Relaxed structures: amorphous Hf62Ba15Zr15Si8 oxide

A learned potential made each cell by melting and quenching, and DFT then relaxed it at 0 K.

A cell of the glass, with its volume free (Ba5Hf22O65Si3Zr5), relaxed in r2SCAN+rVV10:
100
Lattice="11.3518 0 0 0 11.3518 0 0 0 11.3518" pbc="T T T"
O 1.306 8.109 0.117
O 1.769 3.997 0.208
O 9.009 4.228 0.229
Hf 11.121 3.397 0.354
Hf 3.012 2.355 0.47
O 3.897 5.804 0.618
O 3.738 0.44 0.657
O 9.746 7.283 0.755
O 1.129 1.686 0.896
O 5.896 8.72 1.043
Hf 7.858 8.224 1.097
O 9.772 1.361 1.171
O 6.04 4.456 1.294
Hf 0.027 0.107 1.461
Si 4.54 4.824 1.747
O 11.059 9.449 1.681
Hf 7.924 4.941 1.822
O 3.414 8.973 1.794
O 3.688 3.475 2.017
O 1.587 6.457 2.009
Hf 1.478 8.534 2.324
O 10.517 3.685 2.353
O 6.948 6.703 2.481
O 1.761 10.824 2.492
Zr 3.878 11.062 2.523
Zr 5.041 7.921 2.74
O 7.75 3.25 2.936
O 5.211 1.147 2.987
O 8.164 8.892 3.008
Hf 9.452 2.019 3.073
O 4.374 5.8 3.108
O 9.142 5.74 3.348
O 10.934 0.614 3.394
O 7.943 0.723 3.635
O 5.121 9.765 3.64
Hf 2.319 5.72 3.794
O 2.674 7.831 4.035
O 1.326 4.047 4.056
O 0.467 9.237 4.105
Hf 6.402 2.202 4.178
Hf 10.739 4.706 4.222
Hf 7.921 7.041 4.393
O 3.159 0.081 4.515
O 0.514 6.427 4.549
Hf 1.109 11.147 4.546
Hf 8.319 10.239 4.554
O 5.856 7.456 4.658
O 10.049 2.883 4.821
O 5.329 3.785 4.813
Zr 5.278 5.698 5.535
Hf 4.934 10.634 5.484
Hf 1.122 8.066 5.573
O 8.596 8.441 5.552
O 5.343 1.202 5.713
Ba 3.03 2.714 5.716
O 7.331 5.516 5.677
O 3.151 5.564 5.676
O 9.723 11.085 5.653
O 0.855 1.362 5.811
O 6.861 10.431 5.874
O 7.668 2.387 5.963
O 9.894 5.337 6.042
O 1.575 10.067 6.242
Hf 10.33 1.514 6.412
O 10.925 8.068 6.794
Hf 8.355 4.139 6.981
O 4.094 10.052 7.177
O 2.467 8.034 7.281
Zr 6.45 1.651 7.51
O 4.985 6.139 7.46
Si 2.54 9.687 7.498
O 9.834 3.011 7.575
O 0.994 5.615 7.605
Hf 10.592 6.359 7.64
Hf 2.941 5.994 7.803
Ba 8.959 9.705 7.874
O 10.739 0.332 8.041
O 4.483 1.684 8.112
O 6.85 3.483 8.229
O 3.277 3.996 8.243
O 8.862 5.522 8.561
O 7.379 0.408 8.671
O 2.037 10.327 8.878
Si 3.653 2.658 9.07
O 10.283 7.593 9.446
Zr 0.603 0.734 9.475
O 2.354 1.877 9.687
O 2.952 6.594 9.708
Ba 5.717 5.258 9.869
O 10.869 2.246 10.141
O 4.432 3.018 10.467
Hf 9.359 5.963 10.51
Ba 3.718 9.212 10.608
O 11.279 5.345 10.828
O 11.291 10.757 10.82
Ba 7.744 0.813 11.088
Hf 10.711 8.77 11.119
O 8.697 9.582 11.192
Hf 1.881 6.026 11.341
O 7.542 6.478 11.276

A cell of the glass, with its volume free (Ba5Hf21O63Si3Zr5), relaxed in r2SCAN+rVV10:
97
Lattice="11.0636 0 0 0 11.0636 0 0 0 11.0636" pbc="T T T"
O 9.254 0.688 0.036
Hf 0.435 1.285 0.163
O 4.296 2.929 0.21
O 7.81 4.975 0.158
O 6.043 1.033 0.355
O 2.022 7.183 0.352
O 4.229 10.34 0.464
Hf 2.667 9.047 1.012
O 7.739 2.756 1.131
Hf 0.306 6.433 1.129
O 1.825 2.912 1.212
O 10.052 4.659 1.365
Hf 6.035 7.526 1.43
O 1.462 10.792 1.443
Si 3.412 2.857 1.618
O 8.906 10.153 1.832
O 10.61 1.72 1.949
Hf 8.65 1.238 1.966
O 4.166 7.969 2.028
Hf 5.295 0.177 2.093
O 6.259 5.632 2.081
O 6.354 9.478 2.229
O 3.727 1.42 2.314
Hf 7.971 4.395 2.323
O 1.409 5.269 2.371
O 8.056 7.685 2.422
O 3.86 4.055 2.583
Si 7.883 9.271 2.67
Hf 0.441 3.379 2.761
O 10.791 7.162 2.903
O 2.038 8.789 2.966
O 6.918 0.815 3.152
Zr 1.993 0.016 3.37
O 8.785 2.707 3.485
O 6.431 3.675 3.624
Zr 5.103 5.179 3.702
O 3.995 10.336 3.684
O 1.51 1.98 3.782
O 8.583 5.38 3.953
O 5.723 7.341 4.031
Zr 9.176 7.171 4.124
Hf 3.695 8.289 4.082
O 8.331 9.379 4.231
Hf 1.195 6.116 4.277
O 3.345 6.099 4.325
O 0.073 4.406 4.387
Hf 7.112 2.226 4.867
O 0.956 10.402 4.932
O 10.767 7.098 5.39
O 2.081 7.805 5.379
O 8.095 0.594 5.743
Si 8.176 10.069 5.739
O 5.276 2.336 5.815
O 5.461 5.388 5.946
Hf 6.251 7.306 6.012
Ba 2.413 2.521 6.125
O 1.625 5.198 6.136
O 8.3 7.006 6.055
Hf 0.545 8.87 6.133
O 4.377 7.938 6.287
O 6.955 9.289 6.433
O 7.585 3.362 6.479
O 9.549 9.523 6.452
Ba 9.82 4.755 6.55
Hf 3.278 6.078 6.653
Hf 5.696 3.571 7.354
O 0.842 1.176 7.551
O 3.785 4.306 7.569
O 1.621 9.247 7.728
Hf 8.769 7.96 7.857
O 10.735 7.704 7.961
O 6.672 7.299 8.094
Ba 9.384 1.074 8.238
O 2.668 6.82 8.447
O 3.782 0.138 8.507
Hf 1.75 10.989 8.732
Ba 4.616 8.842 8.767
O 5.614 2.118 8.92
O 8.869 6.071 8.959
O 8.595 9.583 9.024
O 5.977 4.638 9.236
O 8.362 3.168 9.368
Hf 1.105 7.742 9.401
Zr 6.984 6.344 9.87
O 0.027 10.743 9.906
O 2.254 9.277 10.087
Hf 4.307 1.027 10.219
O 10.873 2.863 10.168
Ba 3.231 5.046 10.247
O 0.27 5.733 10.187
O 2.288 1.224 10.291
Hf 9.704 4.472 10.334
Zr 6.718 3.055 10.43
O 5.188 6.891 10.768
Hf 9.374 9.682 10.822
O 7.493 8.079 11.01
O 10.685 8.192 11.048

A cell of the glass, with its volume free (Ba6Hf22O66Si2Zr6), relaxed in r2SCAN+rVV10:
102
Lattice="11.1725 0 0 0 11.1725 0 0 0 11.1725" pbc="T T T"
Hf 1.289 9.018 0.054
O 7.975 0.283 0.202
Zr 7.343 6.533 0.15
O 9.752 2.372 0.307
O 5.512 5.695 0.405
O 3.968 1.686 0.566
Hf 9.675 4.453 0.831
Ba 6.468 2.577 0.924
O 9.446 6.679 0.978
Hf 3.804 10.844 1.022
Hf 9.818 0.41 1.091
O 0.51 4.8 1.074
Zr 7.02 9.948 1.107
O 3.052 8.829 1.296
Hf 4.411 7.252 1.382
O 3.034 5.952 1.618
O 7.822 4.806 1.772
O 6.494 7.896 1.803
O 0.466 8.458 1.941
O 8.987 9.78 1.925
O 5.638 0.115 2.003
Hf 1.21 6.402 2.026
Ba 2.237 2.859 2.278
O 0.108 1.104 2.462
Hf 9.712 7.998 2.469
O 8.707 1.031 2.863
O 9.904 4.123 3.008
O 3.22 10.944 2.975
O 4.74 6.914 3.373
O 6.257 3.662 3.605
O 1.749 5.153 3.589
O 8.29 6.966 3.607
O 6.88 9.824 3.577
Hf 10.202 2.208 3.709
O 10.978 6.876 3.763
Hf 7.947 4.846 3.884
Zr 5.024 11.032 3.948
Hf 6.361 7.821 4.011
O 4.224 1.913 4.053
Hf 8.439 10.817 4.319
O 9.653 9.209 4.353
Ba 1.186 9.64 4.417
O 6.615 1.208 4.572
Si 5.642 2.53 4.573
O 4.727 9.131 4.682
O 0.514 3.023 4.815
Hf 0.164 5.03 4.785
O 8.557 3.104 5.02
O 6.527 5.891 5.174
O 10 0.887 5.268
Ba 3.728 5.642 5.271
O 9.422 5.486 5.449
Hf 9.353 7.511 5.629
O 7.453 8.155 5.86
O 5.16 3.108 6.033
O 2.598 7.937 6.177
O 1.169 5.597 6.333
Ba 2.358 2.188 6.427
O 5.327 11.03 6.378
O 8.091 11.026 6.391
Zr 8.855 1.99 6.579
O 10.889 8.285 6.634
Zr 4.012 9.31 6.62
O 2.38 10.682 6.601
Si 6.679 0.025 7.244
Hf 6.75 6.538 7.156
O 5.321 7.949 7.414
O 7.586 4.469 7.605
Hf 1.253 7.285 7.567
O 7.004 1.631 7.654
O 5.021 5.25 7.669
O 8.708 6.852 7.676
Hf 5.938 3.447 7.837
O 9.862 3.036 7.958
O 6.817 10.229 8.508
O 0.314 0.646 8.576
O 3.294 1.291 8.611
Hf 9.379 5.044 8.564
O 3.915 9.711 8.616
O 11.068 6.206 8.668
Hf 2.118 10.768 8.667
O 1.534 3.396 8.832
O 2.607 6.22 8.757
Ba 9.511 9.422 8.905
O 1.159 8.909 9.062
O 6.427 6.679 9.327
Zr 5.601 8.759 9.437
O 5.124 3.426 9.632
Hf 0.014 2.319 9.661
Hf 4.447 5.696 9.655
Hf 3.152 2.564 10.111
O 10.61 4.292 10.093
Hf 1.248 5.296 10.055
O 8.339 5.023 10.323
O 4.242 7.56 10.431
O 3.057 4.534 10.67
O 7.48 8.553 10.688
O 2.381 10.687 10.734
O 1.386 2.117 11.051
O 1.183 7.01 11.117
O 5.279 9.947 11.112
O 10.821 10.263 11.135

A cell of the glass, with its volume free (Ba5Hf22O65Si3Zr5), relaxed in r2SCAN+rVV10:
100
Lattice="11.1292 0 0 0 11.1292 0 0 0 11.1292" pbc="T T T"
O 6.471 5.125 0.022
Hf 7.635 8.968 0.035
O 9.281 4.456 0.064
O 8.903 7.147 0.247
Hf 10.877 2.566 0.36
O 5.951 7.841 0.418
Hf 2.147 7.998 0.385
Hf 3.761 2.159 0.466
Hf 7.052 1.321 0.687
O 6.353 10.479 0.73
O 1.711 2.358 0.917
O 3.335 9.604 0.852
O 9.12 1.696 0.999
Hf 4.853 5.718 1.112
O 9.118 9.623 1.066
Hf 1.669 11.127 1.103
Hf 7.953 5.516 1.335
O 0.538 6.688 1.27
O 0.842 9.261 1.365
O 5.504 2.335 1.509
Hf 10.24 8.191 1.796
Hf 5.052 8.991 1.909
O 3.261 0.882 2.212
O 10.653 3.453 2.155
Ba 1.744 4.624 2.221
O 3.83 7.343 2.163
O 7.796 3.91 2.5
O 4.353 4.443 2.578
O 6.409 6.085 2.631
O 0.478 0.384 2.719
O 7.34 1.353 2.675
O 8.998 6.748 2.778
Hf 9.104 2.471 3.028
O 6.772 8.696 3.092
Zr 5.972 3.158 3.397
O 10.104 9.276 3.492
O 4.598 10.173 3.512
Si 3.829 0.456 3.68
Si 10.692 10.795 3.795
O 0.388 6.731 4.069
Hf 7.484 7.144 4.1
O 4.867 1.596 4.213
O 9.599 0.777 4.267
Ba 7.05 10.906 4.597
O 10.176 3.262 4.684
Ba 3.798 6.317 4.653
O 7.552 2.631 4.823
O 2.734 0.313 4.866
O 1.986 4.496 4.928
O 5.472 4.249 5.136
Hf 0.128 4.886 5.223
O 0.208 10.268 5.188
Hf 10.858 8.133 5.25
O 5.962 7.453 5.529
O 8.775 8.143 5.574
O 8.108 5.549 5.658
Hf 10.052 1.843 6.211
Ba 3.513 2.675 6.364
Hf 7.039 3.82 6.365
O 1.524 8.522 6.385
O 10.742 6.447 6.467
Hf 1.784 10.626 6.453
O 9.031 0.132 6.798
O 0.677 1.187 6.933
O 0.115 3.774 6.919
O 6.433 9.738 6.91
Si 6.027 8.148 6.978
O 8.717 2.803 7.297
Hf 8.853 6.435 7.32
O 5.833 2.832 7.65
Hf 8.401 9.652 7.657
O 3.027 0.328 7.764
O 4.641 7.963 7.773
O 7.31 7.645 7.882
O 9.9 8.315 7.937
O 7.595 4.914 8.219
O 1.866 6.135 8.256
Zr 0.821 8.211 8.369
O 0.827 10.199 8.368
O 4.651 5.076 8.48
Zr 0.997 4.253 8.644
O 2.283 2.806 8.763
O 10.098 5.48 8.828
Hf 3.651 6.646 8.96
Hf 1.37 0.971 9.07
Zr 8.886 3.632 9.158
O 10.727 2.622 9.339
Ba 4.724 10.405 9.329
Zr 5.668 3.629 9.538
O 2.631 8.453 9.545
O 7.781 9.98 9.491
O 5.216 1.683 10.239
O 7.504 2.676 10.185
O 0.311 7.781 10.254
O 2.806 0.598 10.519
O 0.767 4.498 10.7
O 0.297 0.608 10.836
Hf 10.59 6.014 10.765
O 3.366 6.414 10.949
O 4.122 4.01 10.994

A cell of the glass, with its volume free (Ba5Hf22O65Si3Zr5), relaxed in r2SCAN+rVV10:
100
Lattice="11.1752 0 0 0 11.1752 0 0 0 11.1752" pbc="T T T"
O 3.626 0.547 0.125
O 9.542 0.93 0.4
O 10.217 4.104 0.352
O 4.719 6.288 0.516
Hf 5.02 10.297 0.547
Ba 2.118 5.508 0.756
Ba 8.935 8.173 0.935
Hf 7.616 1.113 0.975
Hf 11.14 2.029 1.021
O 6.995 4.91 1.055
Hf 3.75 2.112 1.39
O 1.862 2.927 1.593
O 1.517 8.627 1.567
O 5.447 0.816 1.839
Zr 8.818 4.214 1.853
O 7.797 10.633 1.999
O 0.7 0.541 2.106
Hf 5.324 5.35 2.174
O 9.513 6.055 2.276
O 7.719 2.472 2.441
O 4.951 9.453 2.361
O 10.508 3.037 2.655
O 4.702 3.581 2.66
Hf 0.902 9.954 2.897
O 10.186 9.317 3.028
O 1.136 5.331 3.105
O 7.396 8.444 3.24
O 4 6.634 3.284
O 3.458 1.542 3.417
O 6.553 6.127 3.459
Hf 4.771 11.143 3.61
Hf 1.112 3.233 3.722
Hf 5.593 8.013 3.764
Zr 8.539 10.045 3.847
O 2.9 10.223 3.846
Hf 10.502 5.911 4.003
O 8.453 4.295 4.051
O 8.728 0.758 4.497
O 5.889 1.39 4.595
Hf 7.713 2.384 4.568
O 2.806 4.17 4.574
Zr 2.401 6.259 4.613
Hf 4.383 2.893 4.737
O 0.611 7.19 4.79
O 0.971 1.729 4.958
O 5.478 9.734 4.964
O 0.777 9.869 5.042
O 11.091 4.284 5.103
O 6.025 3.96 5.335
Hf 7.276 5.563 5.301
Si 2.361 9.803 5.339
O 9.246 6.215 5.565
O 2.968 8.306 5.605
O 6.048 7.189 5.679
O 8.208 9.306 5.781
O 3.517 2.184 6.375
O 8.425 2.907 6.522
O 2.708 5.989 6.594
Hf 6.449 8.977 6.616
O 2.774 10.776 6.562
Hf 1.531 1.296 6.74
Zr 9.984 4.466 6.852
Ba 10.463 8.471 6.907
O 7.764 5.473 7.412
O 0.361 3.028 7.491
Hf 2.941 7.69 7.636
O 0.173 0.196 7.818
O 6.444 10.585 7.799
O 10.744 5.925 7.942
Ba 3.713 4.26 8.043
O 4.775 8.369 8.083
O 7.49 8.047 8.252
Hf 7.996 2.552 8.507
O 1.503 8.641 8.526
Ba 4.341 0.598 8.605
O 2.309 2.104 8.669
O 6.08 3.128 8.691
Si 7.591 6.463 8.68
O 9.451 3.823 8.844
O 8.548 0.704 8.911
Si 0.947 2.901 9.032
O 6.156 5.956 9.377
O 3.21 6.603 9.365
Hf 7.476 10.056 9.39
Hf 10.461 0.105 9.567
O 1.17 4.352 9.69
O 9.358 9.546 9.693
Hf 10.491 5.421 9.898
O 8.648 6.327 9.9
O 0.18 1.954 10.103
Hf 4.861 7.504 10.078
Hf 6.171 4.135 10.507
O 6.461 0.189 10.633
O 7.607 2.797 10.747
O 0.267 6.997 10.738
Zr 1.522 8.687 10.662
O 6.329 8.856 10.715
O 0.614 10.354 10.712
O 3.653 9.023 10.777
O 4.461 3.457 11.169

A cell of the glass, with its volume free (Ba5Hf21O63Si3Zr5), relaxed in r2SCAN+rVV10:
97
Lattice="10.8737 0 0 0 10.8737 0 0 0 10.8737" pbc="T T T"
O 1.086 0.588 0.054
O 10.131 3.586 0.274
Zr 5.421 5.479 0.444
Hf 2.665 10.212 0.592
O 4.483 3.335 1.037
O 6.963 4.363 1.028
Hf 6.335 8.684 0.996
Si 9.387 7.719 1.116
O 3.444 5.785 1.185
O 2.018 8.338 1.171
O 9.978 9.249 1.336
O 4.431 9.309 1.424
Hf 9.039 0.179 1.561
O 1.788 3.231 1.682
O 8.18 2.138 1.814
O 7.94 7.67 1.819
O 10.352 6.613 1.855
O 5.516 7.032 1.938
O 7.151 10.308 1.921
Hf 6.155 2.529 2.171
Hf 3.553 7.571 2.325
O 2.448 0.346 2.36
O 10.491 1.256 2.476
Hf 3.433 4.299 2.732
O 5.086 0.876 3.078
Hf 1.391 1.976 3.225
O 5.401 3.99 3.305
Hf 10.519 5.239 3.426
O 8.704 4.352 3.517
O 1.69 5.471 3.588
Zr 9.113 2.354 3.776
O 4.009 6.089 3.846
O 2.832 8.76 3.772
Ba 0.295 8.884 3.758
Zr 6.744 10.715 3.94
O 8.835 10.741 3.877
O 7.078 1.963 4.044
O 0.09 3.313 4.029
Ba 6.933 6.171 4.018
Zr 3.567 10.613 3.98
O 2.986 2.857 4.063
O 5.193 9.484 4.566
O 1.427 0.328 4.703
O 10.187 6.502 4.848
O 7.582 8.766 5.119
Zr 2.693 5.984 5.426
O 9.446 1.505 5.654
O 3.561 0.699 5.924
Ba 5.401 2.601 5.931
O 1.691 7.649 6.011
O 6.784 0.13 6.053
Hf 8.813 10.314 6.06
Si 1.927 0.833 6.172
O 4.154 7.132 6.397
O 10.196 8.929 6.374
Hf 6.032 8.979 6.435
O 1.254 2.276 6.467
O 3.672 4.58 6.74
Hf 10.708 6.975 6.787
O 1.144 5.242 6.907
O 9.261 4.185 6.975
O 6.702 4.867 7.023
Hf 9.786 2.324 7.454
O 4.371 9.471 7.506
O 1.759 10.734 7.461
O 8.818 6.614 7.665
O 6.271 7.346 7.699
Hf 2.026 3.623 7.839
Si 8.157 5.056 7.771
Hf 4.952 5.803 7.823
Hf 2.76 8.141 7.815
O 7.636 9.445 7.809
O 9.248 0.377 7.876
O 3.522 2.263 8.184
Hf 3.664 0.198 8.443
O 0.851 7.624 8.451
O 5.611 0.961 8.581
O 8.147 2.429 8.723
O 0.38 2.608 8.78
O 3.492 6.7 8.932
Hf 7.502 0.431 9.089
Hf 7.676 7.787 9.092
Ba 10.8 9.851 9.318
O 8.032 4.939 9.393
O 5.131 4.514 9.475
O 2.721 9.493 9.488
O 2.283 3.814 9.864
Hf 4.679 2.548 9.998
O 7.189 9.519 10.216
O 6.241 7.123 10.365
O 9.332 7.541 10.365
O 3.744 0.81 10.454
O 8.94 0.752 10.555
Ba 1.253 6.203 10.598
Hf 8.222 3.255 10.659
O 6.468 1.993 10.797
Hf 0.919 2.581 10.792
